Relaxed surfaces of CsSb2Ir8Ti2 (P4/mmm)

Miller indices refer to the conventional cell with roughly a = 3.9 Å, c = 16.6 Å. A slab's termination, or an adsorbate's site, needn't be the most stable one. Unless it was free, the lattice is the bulk crystal's, which may come from another functional.

A (001) slab (2 Cs, 16 Ir, 4 Sb and 4 Ti atoms), relaxed in r2SCAN:
26
Lattice="5.5597 0 0 0 5.5597 0 0 0 32.5604" pbc="T T F"
Cs 0 0 8.399
Sb 2.78 0 10.798
Sb 0 2.78 10.798
Ir 1.389 1.389 12.547
Ir 4.171 1.389 12.547
Ir 1.389 4.171 12.547
Ir 4.171 4.171 12.547
Ir 0 0 14.331
Ir 2.78 2.78 14.325
Ti 2.78 0 14.466
Ti 0 2.78 14.466
Ir 1.39 1.39 16.28
Ir 4.17 1.39 16.28
Ir 1.39 4.17 16.28
Ir 4.17 4.17 16.28
Ti 2.78 0 18.094
Ti 0 2.78 18.094
Ir 0 0 18.235
Ir 2.78 2.78 18.23
Ir 1.391 1.391 20.014
Ir 4.169 1.391 20.014
Ir 1.391 4.169 20.014
Ir 4.169 4.169 20.014
Sb 2.78 0 21.762
Sb 0 2.78 21.762
Cs 2.78 2.78 24.161

A (113) slab (5 Cs, 40 Ir, 10 Sb and 10 Ti atoms), relaxed in r2SCAN with the first 23 atoms held:
65
Lattice="5.5597 0 0 2.7799 18.2031 0 0 0 28.6608" pbc="T T F"
Ir 5.56 0.362 12.201
Ti 2.78 0.485 12.264
Ir 4.17 16.345 12.62
Ir 6.95 16.345 12.62
Sb 5.56 8.236 13.132
Sb 2.78 14.16 13.058
Ir 1.39 6.052 13.57
Ir 4.17 6.052 13.57
Ti 2.78 3.708 13.925
Ir 5.56 3.832 13.989
Ir 1.39 1.46 14.33
Ir 4.17 1.46 14.33
Cs 2.78 10.562 14.33
Ir 5.56 17.292 14.672
Ti 2.78 17.415 14.735
Ir 4.17 15.072 15.091
Ir 6.95 15.072 15.091
Sb 5.56 12.887 15.529
Sb 2.78 6.963 15.603
Ir 1.39 4.778 16.041
Ir 4.17 4.778 16.041
Ti 5.56 2.435 16.396
Ir 2.78 2.558 16.46
Sb 5.56 7.375 6.712
Cs 2.78 17.244 7.115
Ir 1.496 8.357 8.586
Ir 4.064 8.357 8.586
Ti 2.78 6.172 9.098
Ir 5.56 6.21 9.091
Cs 5.56 11.642 9.408
Ir 1.343 3.951 9.532
Ir 4.217 3.951 9.532
Ir 2.78 1.643 9.878
Ti 5.56 1.722 9.91
Ir 4.197 17.685 10.189
Ir 6.923 17.685 10.189
Sb 5.56 15.467 10.468
Sb 2.78 9.555 10.599
Ir 1.394 7.31 11.069
Ir 4.166 7.31 11.069
Ti 5.56 4.969 11.493
Ir 2.78 5.087 11.542
Ir 1.379 2.719 11.905
Ir 4.181 2.719 11.905
Ir 1.401 0.202 16.756
Ir 4.158 0.202 16.756
Ir 2.78 16.037 17.119
Ti 5.56 16.154 17.168
Ir 4.166 13.814 17.591
Ir 6.954 13.814 17.591
Sb 2.78 11.568 18.062
Sb 5.56 5.656 18.193
Ir 1.363 3.439 18.471
Ir 4.197 3.439 18.471
Ti 2.78 1.198 18.751
Ir 5.56 1.277 18.782
Ir 4.217 17.172 19.129
Ir 6.903 17.172 19.129
Cs 5.56 9.481 19.253
Ir 5.56 14.914 19.57
Ti 2.78 14.952 19.562
Ir 4.064 12.766 20.075
Ir 7.056 12.766 20.075
Cs 2.78 3.879 21.546
Sb 5.56 13.748 21.949

A (113) slab (8 Cs, 64 Ir, 16 Sb and 16 Ti atoms), relaxed in r2SCAN with the first 24 atoms held:
104
Lattice="5.5597 0 0 2.7799 18.2031 0 0 0 36.0737" pbc="T T F"
Ir 1.39 4.778 16.041
Ir 4.17 4.778 16.041
Ti 5.56 2.435 16.396
Ir 2.78 2.558 16.46
Ir 1.39 0.187 16.801
Ir 4.17 0.187 16.801
Cs 5.56 9.288 16.801
Ir 2.78 16.018 17.143
Ti 5.56 16.141 17.206
Ir 4.17 13.798 17.562
Ir 6.95 13.798 17.562
Sb 2.78 11.613 18
Sb 5.56 5.689 18.074
Ir 1.39 3.505 18.511
Ir 4.17 3.505 18.511
Ti 2.78 1.161 18.867
Ir 5.56 1.285 18.931
Cs 2.78 8.015 19.272
Ir 4.17 17.116 19.272
Ir 6.95 17.116 19.272
Ir 5.56 14.744 19.614
Ti 2.78 14.868 19.677
Ir 4.17 12.525 20.033
Ir 6.95 12.525 20.033
Cs 5.56 3.311 6.272
Sb 5.56 7.289 6.588
Ir 1.512 8.234 8.453
Ir 4.048 8.234 8.453
Cs 5.56 11.566 8.874
Ti 2.78 6.031 9.045
Ir 5.56 6.108 9.001
Ir 1.344 3.861 9.526
Ir 4.216 3.861 9.526
Ir 2.78 1.587 9.892
Ti 5.56 1.67 9.943
Ir 4.15 17.621 10.214
Ir 6.97 17.621 10.214
Sb 2.78 9.498 10.416
Sb 5.56 15.422 10.478
Ir 1.401 7.242 10.959
Ir 4.159 7.242 10.959
Ti 5.56 4.944 11.478
Ir 2.78 5.025 11.543
Ir 1.377 2.681 11.942
Ir 4.183 2.681 11.942
Ti 2.78 0.441 12.203
Ir 5.56 0.318 12.261
Ir 4.19 16.288 12.623
Ir 6.93 16.288 12.623
Sb 5.56 8.205 12.971
Sb 2.78 14.135 13.008
Ir 1.394 6.044 13.535
Ir 4.166 6.044 13.535
Ti 2.78 3.689 13.973
Ir 5.56 3.816 14.004
Cs 2.78 10.591 13.973
Ir 1.39 1.431 14.362
Ir 4.169 1.431 14.362
Ir 5.56 17.27 14.681
Ti 2.78 17.387 14.733
Ir 4.159 15.053 15.087
Ir 6.961 15.053 15.087
Sb 5.56 12.881 15.505
Sb 2.78 6.972 15.57
Sb 5.56 10.331 20.504
Sb 2.78 4.421 20.569
Ir 1.379 2.25 20.987
Ir 4.181 2.25 20.987
Ti 2.78 18.119 21.341
Ir 2.78 0.032 21.393
Ir 4.17 15.872 21.712
Ir 6.949 15.872 21.712
Cs 5.56 6.712 22.101
Ir 2.78 13.487 22.069
Ti 5.56 13.614 22.101
Ir 4.174 11.259 22.539
Ir 6.945 11.259 22.539
Sb 5.56 3.168 23.066
Sb 2.78 9.098 23.103
Ir 1.41 1.015 23.451
Ir 4.15 1.015 23.451
Ir 2.78 16.985 23.813
Ti 5.56 16.861 23.87
Ir 4.156 14.622 24.131
Ir 6.963 14.622 24.131
Ir 5.56 12.278 24.531
Ti 2.78 12.359 24.596
Ir 4.181 10.061 25.114
Ir 6.939 10.061 25.114
Sb 2.78 1.881 25.596
Sb 5.56 7.805 25.657
Ir 4.15 17.885 25.86
Ir 6.97 17.885 25.86
Ti 2.78 15.632 26.131
Ir 5.56 15.715 26.181
Ir 4.124 13.442 26.547
Ir 6.996 13.442 26.547
Ti 5.56 11.271 27.029
Ir 2.78 11.195 27.073
Cs 2.78 5.737 27.2
Ir 4.291 9.069 27.62
Ir 6.828 9.069 27.62
Sb 2.78 10.014 29.486
Cs 2.78 13.991 29.802

A (111) slab (4 Cs, 32 Ir, 8 Sb and 8 Ti atoms), relaxed in r2SCAN with the first 18 atoms held:
52
Lattice="5.5597 0 0 2.7799 16.4174 0 0 0 27.1498" pbc="T T F"
Sb 5.56 1.166 11.816
Ir 4.17 10.475 12.005
Ir 6.95 10.475 12.005
Ir 2.78 4.638 12.412
Ti 5.56 4.775 12.436
Ti 5.56 8.348 13.049
Ir 2.78 8.485 13.073
Ir 1.39 2.647 13.48
Ir 4.17 2.647 13.48
Sb 5.56 11.956 13.669
Ir 1.39 6.326 14.112
Ir 4.17 6.326 14.112
Cs 2.78 14.535 14.112
Sb 2.78 0.695 14.555
Ir 4.17 10.005 14.744
Ir 6.95 10.005 14.744
Ir 5.56 4.167 15.152
Ti 2.78 4.304 15.175
Cs 2.78 10.662 5.707
Sb 5.56 8.941 7.213
Sb 2.78 2.317 8.774
Ir 1.409 7.274 8.807
Ir 4.15 7.274 8.807
Ir 4.206 10.45 9.066
Ir 6.913 10.45 9.066
Ir 5.56 5.206 9.808
Ti 2.78 5.275 9.761
Ti 2.78 8.819 10.344
Sb 2.78 12.19 10.408
Cs 5.56 14.988 10.387
Ir 5.56 8.811 10.517
Ir 1.352 3.15 10.706
Ir 4.208 3.15 10.706
Ir 1.422 6.761 11.464
Ir 4.137 6.761 11.464
Ti 2.78 7.921 15.842
Ir 5.56 7.991 15.818
Ir 1.371 2.143 16.249
Ir 4.189 2.143 16.249
Sb 2.78 11.481 16.515
Ir 1.389 5.844 16.839
Ir 4.171 5.844 16.839
Ir 4.185 9.473 17.472
Ir 6.934 9.473 17.472
Sb 5.56 0.266 17.582
Ir 2.78 3.792 17.686
Ti 5.56 3.792 17.843
Ti 5.56 7.438 18.352
Ir 2.78 7.518 18.353
Ir 1.428 1.969 18.927
Ir 4.132 1.969 18.927
Cs 5.56 12.253 19.191

A (211) slab (7 Cs, 56 Ir, 14 Sb and 14 Ti atoms), relaxed in r2SCAN with the first 34 atoms held:
91
Lattice="8.7907 0 0 -3.5163 16.2756 0 0 0 28.4042" pbc="T T F"
Sb -2.637 14.34 11.968
Ir -0.879 5.092 12.089
Ir 1.758 12.608 12.156
Ti 6.153 10.7 12.364
Cs 3.516 0.76 12.56
Ir 1.758 8.897 12.56
Ti 6.153 7.095 12.755
Ir 1.758 5.187 12.963
Ir 4.395 12.703 13.03
Sb 6.153 3.455 13.151
Ir 0 10.933 13.223
Ir 4.395 8.992 13.434
Ir 0 7.052 13.644
Sb 2.637 14.53 13.716
Ir 4.395 5.282 13.837
Ir -1.758 12.798 13.904
Ti 2.637 10.89 14.112
Cs 0 0.95 14.307
Ir -1.758 9.087 14.307
Ti 2.637 7.285 14.503
Ir 7.033 5.376 14.711
Ir 0.879 12.893 14.778
Sb 2.637 3.645 14.899
Ir 5.274 11.123 14.971
Ir 0.879 9.182 15.181
Ir 5.274 7.242 15.392
Sb -0.879 14.72 15.464
Ir 0.879 5.471 15.585
Ir 3.516 12.988 15.652
Ti -0.879 11.08 15.86
Cs 5.274 1.14 16.055
Ir 3.516 9.277 16.055
Ti -0.879 7.475 16.251
Ir 3.516 5.566 16.459
Cs 1.435 9.945 6.282
Sb 4.499 12.865 7.885
Ir 6.615 5.754 8.049
Ir 6.288 8.331 8.438
Ir 1.776 6.717 8.564
Sb 4.868 3.993 8.85
Ir 0.094 12.053 8.861
Ti 4.551 10.212 9.021
Ir 0.075 8.543 9.239
Cs 7.533 0.27 9.261
Ti 4.386 6.831 9.272
Ir -0.015 5.069 9.383
Ir 2.592 12.225 9.475
Ir -1.742 10.503 9.817
Ir 2.655 8.652 9.98
Sb 0.919 14.141 10.146
Ir 2.707 4.952 10.232
Ir 7.051 6.741 10.332
Ir 5.286 12.418 10.36
Ti 0.906 10.496 10.625
Ir 5.272 8.718 10.906
Ti 0.888 6.866 11.034
Sb 0.877 3.32 11.127
Ir 5.254 5.005 11.275
Ir -0.902 12.537 11.285
Ir 3.523 10.755 11.474
Ir -0.874 8.809 11.769
Ir 3.517 6.889 11.917
Ir -2.644 13.099 16.507
Sb 7.941 3.816 16.704
Ir 1.758 11.307 16.707
Ir 6.165 9.361 16.854
Ir 1.738 7.432 17.137
Ir 6.182 5.638 17.351
Ir -0.009 13.197 17.408
Sb 4.468 14.927 17.378
Ti 4.43 11.263 17.564
Ir -0.016 9.498 17.769
Ti 4.331 7.677 17.943
Ir -0.017 5.759 18.248
Ir -1.77 11.382 18.312
Ir 2.637 13.282 18.317
Sb 4.403 4.084 18.518
Ir 2.567 9.588 18.638
Ir 7.038 7.691 18.738
Ir 2.643 5.958 19.134
Ir 5.296 13.168 19.145
Cs 1.371 1.51 19.333
Ti 0.87 11.612 19.261
Ir 5.171 9.556 19.355
Sb 0.855 14.831 19.366
Ti 0.838 7.856 19.502
Ir 5.132 6.259 19.761
Ir -1.048 13.224 19.947
Ir 3.524 11.501 19.974
Sb 0.764 5.189 20.689
Cs -2.08 10.525 22.095

A (215) slab (7 Cs, 56 Ir, 14 Sb and 14 Ti atoms), relaxed in r2SCAN with the first 33 atoms held:
91
Lattice="8.7907 0 0 0 18.4141 0 0 0 27.101" pbc="T T F"
Sb 7.912 7.754 11.576
Ir 1.758 18.362 11.815
Ir 3.516 16.378 11.893
Cs 5.274 5.036 12.052
Ir 5.274 14.243 12.052
Ir 7.033 12.108 12.211
Ir 0 10.124 12.289
Sb 2.637 2.318 12.529
Ir 4.395 0.368 12.587
Ti 6.153 16.675 12.732
Ir 7.912 14.663 12.825
Ti 0.879 12.65 12.918
Sb 4.395 8.593 13.121
Ir 2.637 10.543 13.062
Ir 7.033 0.787 13.36
Ir 0 17.217 13.438
Cs 1.758 5.875 13.597
Ir 1.758 15.082 13.597
Ir 5.274 10.963 13.834
Ir 3.516 12.948 13.756
Ir 0.879 1.207 14.132
Sb 7.912 3.157 14.073
Ti 2.637 17.515 14.276
Ir 4.395 15.502 14.369
Ti 6.153 13.489 14.462
Ir 7.912 11.383 14.607
Sb 0.879 9.433 14.666
Ir 3.516 1.627 14.905
Ir 5.274 18.056 14.983
Cs 7.033 6.715 15.142
Ir 7.033 15.922 15.142
Ir 0 13.787 15.301
Ir 1.758 11.802 15.379
Cs 0.394 7.403 6.451
Cs 7.177 14.027 6.702
Sb 6.209 9.742 6.937
Ir 4.473 8.31 8.335
Ir 1.059 12.236 8.394
Ti 2.686 10.154 8.525
Ir 0.057 16.536 8.89
Ir 1.798 14.668 8.954
Ir 3.607 12.652 9.14
Ir 7.049 8.678 9.243
Ir 5.294 10.654 9.208
Sb 0.897 0.56 9.304
Sb 2.608 7.063 9.568
Ir 2.656 17.018 9.55
Ti 7.96 11.059 9.709
Ti 4.408 15.044 9.734
Ir 0.841 8.968 9.861
Ir 6.11 13.03 9.861
Ir 5.247 17.502 10.335
Ir 6.983 15.575 10.387
Ir 8.766 13.422 10.557
Ir 3.542 9.279 10.717
Ir 1.769 11.287 10.721
Sb 6.142 1.477 10.907
Ir 7.901 17.967 11.018
Ti 0.936 15.843 11.165
Ir 2.671 13.83 11.348
Ir 6.161 9.71 11.547
Ti 4.407 11.827 11.462
Ir 6.139 2.071 15.684
Sb 4.363 4.03 15.732
Ti 7.897 18.342 15.753
Ir 0.868 16.355 15.856
Ti 2.573 14.306 16.024
Ir 4.401 12.192 16.191
Sb 6.163 10.266 16.281
Ir 1.765 0.42 16.517
Ir 8.749 2.425 16.479
Ir 3.503 16.729 16.64
Ir 5.314 14.583 16.809
Ir 7.055 12.657 16.857
Ti 4.379 0.674 17.227
Ir 6.205 17.129 17.343
Ir 2.625 2.754 17.365
Ti 7.853 15.088 17.446
Sb 0.888 4.698 17.585
Ir 0.864 13.138 17.639
Sb 2.616 11.181 17.899
Ir 6.997 1.102 18.003
Ir 5.119 2.964 18.049
Ir 8.733 17.485 18.054
Ir 1.601 15.494 18.208
Ir 3.438 13.645 18.294
Ti 0.743 1.699 18.691
Ir 7.856 3.43 18.888
Cs 3.952 5.688 19.763
Sb 6.121 2.084 20.325
Cs 4.692 16.386 20.361

A (113) slab (5 Cs, 40 Ir, 10 Sb and 10 Ti atoms), relaxed in r2SCAN with the first 24 atoms held:
65
Lattice="5.5597 0 0 2.7799 18.2031 0 0 0 28.2972" pbc="T T F"
Ir 1.39 5.281 11.933
Ir 4.17 5.281 11.933
Cs 5.56 14.382 11.933
Ir 5.56 2.909 12.275
Ti 2.78 3.033 12.338
Ir 1.39 0.689 12.694
Ir 4.17 0.689 12.694
Sb 2.78 16.708 13.132
Sb 5.56 10.784 13.206
Ir 1.39 8.599 13.644
Ir 4.17 8.599 13.644
Ti 2.78 6.255 14
Ir 5.56 6.379 14.063
Ir 1.39 4.007 14.404
Ir 4.17 4.007 14.404
Cs 2.78 13.109 14.404
Ir 2.78 1.636 14.746
Ti 5.56 1.759 14.809
Ir 4.17 17.619 15.165
Ir 6.95 17.619 15.165
Sb 5.56 15.434 15.603
Sb 2.78 9.51 15.677
Ir 1.39 7.325 16.115
Ir 4.17 7.325 16.115
Cs 2.78 12.222 5.765
Sb 5.56 9.739 6.744
Sb 5.56 1.666 8.133
Ir 4.186 10.942 8.662
Ir 6.934 10.942 8.662
Ti 2.78 8.838 9.131
Ir 5.56 8.752 9.179
Ir 1.351 6.52 9.598
Ir 4.208 6.52 9.598
Ti 5.56 4.292 9.941
Ir 2.78 4.175 9.965
Ir 1.416 1.969 10.2
Ir 4.143 1.969 10.2
Sb 2.78 12.137 10.526
Sb 5.56 17.971 10.592
Ir 4.161 9.871 11.158
Ir 6.958 9.871 11.158
Ti 5.56 7.527 11.565
Ir 2.78 7.652 11.599
Ti 5.56 5.004 16.537
Ir 2.78 5.105 16.494
Ir 1.389 2.753 16.813
Ir 4.17 2.753 16.813
Ir 5.56 0.388 17.189
Ti 2.78 0.554 17.232
Cs 5.56 11.78 17.564
Ir 4.159 16.335 17.653
Ir 6.961 16.335 17.653
Sb 5.56 8.156 18.302
Sb 2.78 14.18 18.427
Ir 1.382 5.964 18.551
Ir 4.178 5.964 18.551
Ti 2.78 3.703 18.832
Ir 5.56 3.813 18.872
Ir 1.423 1.504 19.223
Ir 4.137 1.504 19.223
Ir 5.56 17.498 19.516
Ti 2.78 17.467 19.66
Ir 4.22 15.41 20.189
Ir 6.899 15.41 20.189
Cs 2.78 6.687 21.55

A (212) slab (7 Cs, 56 Ir, 14 Sb and 14 Ti atoms), relaxed in r2SCAN with the first 33 atoms held:
91
Lattice="8.7907 0 0 1.7581 16.558 0 0 0 28.2953" pbc="T T F"
Ir 7.033 13.607 11.996
Sb 6.153 4.236 12.233
Ir 8.791 7.865 12.344
Ti 2.637 11.731 12.404
Ir 4.395 6.125 12.722
Ir 7.033 9.959 12.789
Ir 9.67 13.793 12.855
Ti 2.637 8.188 13.174
Ir 5.274 12.053 13.233
Sb 7.912 15.682 13.344
Cs 8.791 1.867 13.648
Ir 7.033 6.312 13.581
Ir 9.67 10.146 13.648
Ir 3.516 13.98 13.714
Sb 2.637 4.61 13.951
Ir 5.274 8.239 14.062
Ti 7.912 12.104 14.122
Ir 0.879 6.498 14.44
Ir 3.516 10.333 14.507
Ir 6.153 14.167 14.573
Ti 7.912 8.561 14.892
Ir 1.758 12.426 14.951
Sb 4.395 16.055 15.062
Ir 3.516 6.685 15.299
Cs 5.274 2.24 15.366
Ir 6.153 10.519 15.366
Ir 8.791 14.354 15.432
Sb 7.912 4.983 15.669
Ir 1.758 8.612 15.78
Ti 4.395 12.477 15.84
Ir 6.153 6.872 16.158
Ir 8.791 10.706 16.225
Ir 2.637 14.54 16.291
Cs 6.945 10.204 6.434
Sb 9.84 13.199 7.659
Sb 4.466 4.024 8.284
Ir 8.863 5.575 8.498
Cs 7.557 0.297 8.656
Ir 2.76 9.052 8.722
Ir 5.375 12.652 8.756
Ir 7.033 7.27 9.167
Ti 9.778 10.848 9.161
Ir 2.655 5.491 9.279
Ir 7.879 12.892 9.352
Ir 5.305 9.151 9.499
Ti 0.912 7.509 9.711
Sb 6.2 14.861 9.795
Ir 3.517 11.278 9.912
Ir 5.27 5.591 10.089
Ir 1.738 13.207 10.239
Sb 0.901 3.907 10.315
Ir 7.907 9.405 10.259
Ir 3.533 7.514 10.714
Ti 6.174 11.312 10.677
Ir 7.919 5.729 10.992
Ir 4.367 13.428 11.122
Ir 1.759 9.592 11.182
Cs 3.621 1.571 11.383
Ir 8.789 11.677 11.529
Ti 6.126 7.823 11.565
Sb 2.606 15.301 11.556
Ir 1.77 5.929 11.861
Ir 4.393 9.789 12.011
Ti 4.382 8.923 16.622
Ir 7.014 12.8 16.662
Sb 9.724 16.456 16.913
Ir 8.819 7.019 17.041
Ir 2.64 10.87 17.006
Ir 5.26 14.764 17.185
Sb 4.376 5.34 17.46
Ir 7.029 9.02 17.453
Ti 9.706 12.835 17.504
Ir 2.644 7.264 17.906
Ir 5.262 11.121 17.898
Ir 7.941 14.898 18.049
Ir 3.509 13.029 18.241
Ti 9.536 9.215 18.357
Cs 1.468 2.553 18.603
Ir 5.257 7.506 18.636
Ir 7.866 11.285 18.751
Ir 1.797 14.911 18.863
Sb 6.18 16.519 19.022
Ir 3.528 9.431 19.062
Ti 6.168 13.335 19.171
Ir 1.642 11.322 19.439
Sb 0.928 6.298 19.557
Ir 7.611 7.72 19.603
Ir 4.252 14.992 19.708
Ti 6.179 9.727 19.808
Ir 8.841 13.328 19.906
Cs 1.27 9.347 22.205

A (112) slab (8 Cs, 64 Ir, 16 Sb and 16 Ti atoms), relaxed in r2SCAN with the first 44 atoms held:
104
Lattice="5.5597 0 0 0 34.2178 0 0 0 26.896" pbc="T T F"
Ir 0 3.999 11.499
Ti 2.78 4.13 11.544
Ir 0 21.108 11.499
Ti 2.78 21.239 11.544
Ir 1.39 9.826 12.032
Ir 4.17 9.826 12.032
Ir 1.39 26.935 12.032
Ir 4.17 26.935 12.032
Cs 2.78 14.399 12.133
Cs 2.78 31.508 12.133
Ir 1.39 1.863 12.235
Ir 4.17 1.863 12.235
Ir 1.39 18.971 12.235
Ir 4.17 18.971 12.235
Ti 2.78 7.559 12.723
Ti 2.78 24.668 12.723
Ir 0 7.69 12.768
Ir 0 24.799 12.768
Sb 0 16.873 12.984
Sb 0 33.982 12.984
Ir 1.39 5.393 13.448
Ir 4.17 5.393 13.448
Ir 1.39 22.502 13.448
Ir 4.17 22.502 13.448
Sb 2.78 11.022 13.912
Sb 2.78 28.13 13.912
Ir 2.78 3.095 14.128
Ir 2.78 20.204 14.128
Ti 0 3.227 14.173
Ti 0 20.335 14.173
Ir 1.39 8.923 14.661
Ir 4.17 8.923 14.661
Ir 1.39 26.032 14.661
Ir 4.17 26.032 14.661
Cs 0 13.496 14.762
Cs 0 30.604 14.762
Ir 1.39 0.959 14.864
Ir 4.17 0.959 14.864
Ir 1.39 18.068 14.864
Ir 4.17 18.068 14.864
Ti 0 6.656 15.352
Ir 2.78 6.787 15.397
Ti 0 23.764 15.352
Ir 2.78 23.896 15.397
Cs 0 1.147 7.098
Cs 0 18.104 7.153
Sb 2.78 9.226 7.475
Sb 2.78 26.395 7.682
Ir 1.328 7.134 8.332
Ir 4.231 7.134 8.332
Ti 0 4.974 9.024
Ir 2.78 4.967 8.995
Ir 2.78 22.041 9.069
Ti 0 22.098 9.104
Ir 1.35 10.508 9.358
Ir 4.209 10.508 9.358
Ir 1.305 27.626 9.414
Ir 4.255 27.626 9.414
Ir 1.427 2.862 9.644
Ir 4.133 2.862 9.644
Ir 1.398 19.964 9.632
Ir 4.161 19.964 9.632
Ti 0 8.469 10.067
Sb 2.78 0.69 10.222
Sb 2.78 17.809 10.226
Ti 0 25.559 10.178
Ir 2.78 25.595 10.22
Ir 2.78 8.491 10.251
Ir 1.368 6.283 10.893
Ir 4.192 6.283 10.893
Ir 1.387 23.399 10.863
Ir 4.172 23.399 10.863
Sb 0 11.945 11.074
Sb 0 29.107 11.163
Sb 2.78 33.006 15.733
Sb 2.78 15.95 15.822
Ir 1.392 4.496 16.033
Ir 4.167 4.496 16.033
Ir 1.412 21.612 16.003
Ir 4.148 21.612 16.003
Ir 0 19.403 16.645
Ir 0 2.3 16.676
Ti 2.78 2.336 16.718
Sb 0 10.086 16.67
Sb 0 27.205 16.674
Ti 2.78 19.425 16.829
Ir 1.382 7.931 17.264
Ir 4.178 7.931 17.264
Ir 1.353 25.033 17.252
Ir 4.207 25.033 17.252
Ir 1.475 0.268 17.481
Ir 4.085 0.268 17.481
Ir 1.43 17.386 17.538
Ir 4.13 17.386 17.538
Ti 2.78 5.796 17.792
Ir 0 5.854 17.827
Ir 0 22.927 17.901
Ti 2.78 22.921 17.872
Ir 1.452 20.76 18.564
Ir 4.108 20.76 18.564
Sb 0 1.499 19.214
Sb 0 18.669 19.421
Cs 2.78 9.79 19.743
Cs 2.78 26.747 19.798

A (112) slab (4 Cs, 32 Ir, 8 Sb and 8 Ti atoms), relaxed in r2SCAN with the first 21 atoms held:
52
Lattice="5.5597 0 0 0 17.1089 0 0 0 26.4316" pbc="T T F"
Sb 0 11.925 11.283
Ir 0 3.999 11.499
Ti 2.78 4.13 11.544
Ir 1.39 9.826 12.032
Ir 4.17 9.826 12.032
Cs 2.78 14.399 12.133
Ir 1.39 1.863 12.235
Ir 4.17 1.863 12.235
Ti 2.78 7.559 12.723
Ir 0 7.69 12.768
Sb 0 16.873 12.984
Ir 1.39 5.393 13.448
Ir 4.17 5.393 13.448
Sb 2.78 11.022 13.912
Ir 2.78 3.095 14.128
Ti 0 3.227 14.173
Ir 1.39 8.923 14.661
Ir 4.17 8.923 14.661
Cs 0 13.496 14.762
Ir 1.39 0.959 14.864
Ir 4.17 0.959 14.864
Cs 0 1.206 7.062
Sb 2.78 9.283 7.554
Ir 1.322 7.139 8.331
Ir 4.238 7.139 8.331
Ti 0 4.971 9.021
Ir 2.78 4.973 8.995
Ir 1.327 10.57 9.426
Ir 4.232 10.57 9.426
Ir 1.428 2.866 9.643
Ir 4.131 2.866 9.643
Ti 0 8.475 10.059
Sb 2.78 0.698 10.214
Ir 2.78 8.511 10.243
Ir 1.369 6.289 10.888
Ir 4.191 6.289 10.888
Ti 0 6.7 15.425
Ir 2.78 6.754 15.388
Sb 2.78 15.945 15.761
Ir 1.393 4.475 16.081
Ir 4.167 4.475 16.081
Ir 0 2.264 16.607
Ti 2.78 2.378 16.706
Sb 0 10.086 16.678
Ir 1.446 7.983 17.268
Ir 4.114 7.983 17.268
Ir 1.41 0.189 17.448
Ir 4.15 0.189 17.448
Ti 2.78 5.789 17.816
Ir 0 5.915 17.814
Cs 2.78 12.366 18.436
Sb 0 15.449 18.511
